Relaxed crystal structures

NaDyPd6O8 (Pm-3), relaxed in r2SCAN:
{"group": "Pm-3", "cell": {"a": 5.753}, "sites": [["Na", "1a", 0, 0, 0], ["Dy", "1b", 0.5, 0.5, 0.5], ["Pd", "6f", 0.2491, 0, 0.5], ["O", "8i", 0.2586, 0.2586, 0.2586]]}

Na3Dy4CuPd24O32 (Imm2), relaxed in r2SCAN:
{"group": "Imm2", "cell": {"a": 11.504, "b": 11.504, "c": 11.514}, "sites": [["Cu", "2a", 0, 0, 0.0457], ["Na", "2a", 0, 0, 0.5013], ["Na", "2b", 0, 0.5, -0.0009], ["Na", "2b", 0, 0.5, 0.5005], ["Dy", "8e", 0.2506, 0.2502, 0.2499], ["Pd", "4c", 0.1252, 0, 0.2512], ["Pd", "4c", 0.3755, 0, 0.2501], ["Pd", "4c", 0.1241, 0, 0.7506], ["Pd", "4c", 0.3755, 0, 0.75], ["Pd", "8e", 0.2498, 0.1242, -0.001], ["Pd", "8e", 0.2501, 0.1247, 0.5002], ["Pd", "4d", 0, 0.2507, 0.1237], ["Pd", "4d", 0, 0.2499, 0.3755], ["Pd", "4d", 0, 0.2503, 0.6245], ["Pd", "4d", 0, 0.2491, 0.8755], ["O", "8e", 0.1273, 0.1272, 0.1267], ["O", "8e", 0.1308, 0.1305, 0.8688], ["O", "8e", 0.1298, 0.1295, 0.3709], ["O", "8e", 0.1291, 0.1293, 0.6295], ["O", "8e", 0.1294, 0.3706, 0.1296], ["O", "8e", 0.1291, 0.3704, 0.8708], ["O", "8e", 0.1291, 0.3706, 0.3705], ["O", "8e", 0.1299, 0.3708, 0.6292]]}

Na3LiDy4Pd24O32 (Imm2), relaxed in r2SCAN:
{"group": "Imm2", "cell": {"a": 11.5, "b": 11.501, "c": 11.512}, "sites": [["Li", "2a", 0, 0, 0.0369], ["Na", "2a", 0, 0, 0.5012], ["Na", "2b", 0, 0.5, -0.0002], ["Na", "2b", 0, 0.5, 0.5005], ["Dy", "8e", 0.25, 0.2498, 0.2496], ["Pd", "4c", 0.1245, 0, 0.2506], ["Pd", "4c", 0.3753, 0, 0.2502], ["Pd", "4c", 0.1241, 0, 0.7505], ["Pd", "4c", 0.3755, 0, 0.7501], ["Pd", "8e", 0.2494, 0.124, -0.0006], ["Pd", "8e", 0.25, 0.1247, 0.5002], ["Pd", "4d", 0, 0.2498, 0.124], ["Pd", "4d", 0, 0.25, 0.3755], ["Pd", "4d", 0, 0.2503, 0.6246], ["Pd", "4d", 0, 0.2494, 0.8755], ["O", "8e", 0.1263, 0.1262, 0.1266], ["O", "8e", 0.1303, 0.1302, 0.8694], ["O", "8e", 0.1297, 0.1295, 0.3708], ["O", "8e", 0.1292, 0.1294, 0.6295], ["O", "8e", 0.1294, 0.3704, 0.1296], ["O", "8e", 0.1293, 0.3705, 0.8708], ["O", "8e", 0.1293, 0.3705, 0.3707], ["O", "8e", 0.1301, 0.3708, 0.6293]]}

Na3LiDy4Pd24O32 (Im-3), no spin, relaxed in r2SCAN:
{"group": "Im-3", "cell": {"a": 11.497}, "sites": [["Li", "2a", 0, 0, 0], ["Na", "6b", 0, 0.5, 0.5], ["Dy", "8c", 0.25, 0.25, 0.25], ["Pd", "24g", 0, 0.2496, 0.1241], ["Pd", "24g", 0, 0.25, 0.3754], ["O", "16f", 0.1281, 0.1281, 0.1281], ["O", "48h", 0.1294, 0.1293, 0.3705]]}

Na3LiDy4Pd24O32 (Imm2), relaxed in HSE06:
{"group": "Imm2", "cell": {"a": 11.446, "b": 11.448, "c": 11.458}, "sites": [["Li", "2a", 0, 0, 0.0407], ["Na", "2a", 0, 0, 0.5012], ["Na", "2b", 0, 0.5, -0.0003], ["Na", "2b", 0, 0.5, 0.5001], ["Dy", "8e", 0.2501, 0.2499, 0.2497], ["Pd", "4c", 0.1247, 0, 0.2507], ["Pd", "4c", 0.3751, 0, 0.2501], ["Pd", "4c", 0.1243, 0, 0.7506], ["Pd", "4c", 0.3753, 0, 0.7501], ["Pd", "8e", 0.2493, 0.1241, -0.0007], ["Pd", "8e", 0.25, 0.1249, 0.5002], ["Pd", "4d", 0, 0.2497, 0.1242], ["Pd", "4d", 0, 0.25, 0.3753], ["Pd", "4d", 0, 0.2504, 0.6246], ["Pd", "4d", 0, 0.2493, 0.8754], ["O", "8e", 0.1262, 0.1261, 0.1268], ["O", "8e", 0.1305, 0.1303, 0.8693], ["O", "8e", 0.1298, 0.1296, 0.3705], ["O", "8e", 0.1294, 0.1297, 0.6296], ["O", "8e", 0.1295, 0.3702, 0.1297], ["O", "8e", 0.1295, 0.3703, 0.8706], ["O", "8e", 0.1295, 0.3704, 0.3705], ["O", "8e", 0.1303, 0.3707, 0.6295]]}

Na3Dy4CuPd24O32 (R3), relaxed in r2SCAN:
{"group": "R3", "cell": {"a": 16.257, "c": 9.977}, "sites": [["Cu", "3a", 0, 0, 0.0394], ["Na", "9b", 0.6661, 0.8332, 0.3337], ["Dy", "3a", 0, 0, 0.5012], ["Dy", "9b", 0.3336, 0.167, 0.1664], ["Pd", "9b", 0.1253, -0.0007, 0.2499], ["Pd", "9b", -0.1244, 0.0004, -0.2493], ["Pd", "9b", 0.042, -0.1658, 0.0831], ["Pd", "9b", -0.0416, 0.166, -0.0842], ["Pd", "9b", 0.2085, 0.167, 0.4169], ["Pd", "9b", -0.2086, -0.167, -0.4169], ["Pd", "9b", -0.0417, -0.3337, -0.0835], ["Pd", "9b", 0.0418, 0.3336, 0.0836], ["O", "3a", 0, 0, 0.2551], ["O", "3a", 0, 0, -0.2617], ["O", "9b", 0.1705, 0.0849, 0.0848], ["O", "9b", -0.1728, -0.0864, -0.087], ["O", "9b", 0.0803, 0.1609, 0.4198], ["O", "9b", -0.0805, -0.161, -0.4194], ["O", "9b", 0.2526, 0.2467, 0.2466], ["O", "9b", -0.2528, -0.2471, -0.2472], ["O", "9b", -0.006, 0.2473, 0.2471], ["O", "9b", 0.0056, -0.2472, -0.2469], ["O", "9b", 0.1667, 0.3332, 0.0743], ["O", "9b", -0.1664, -0.333, -0.074]]}
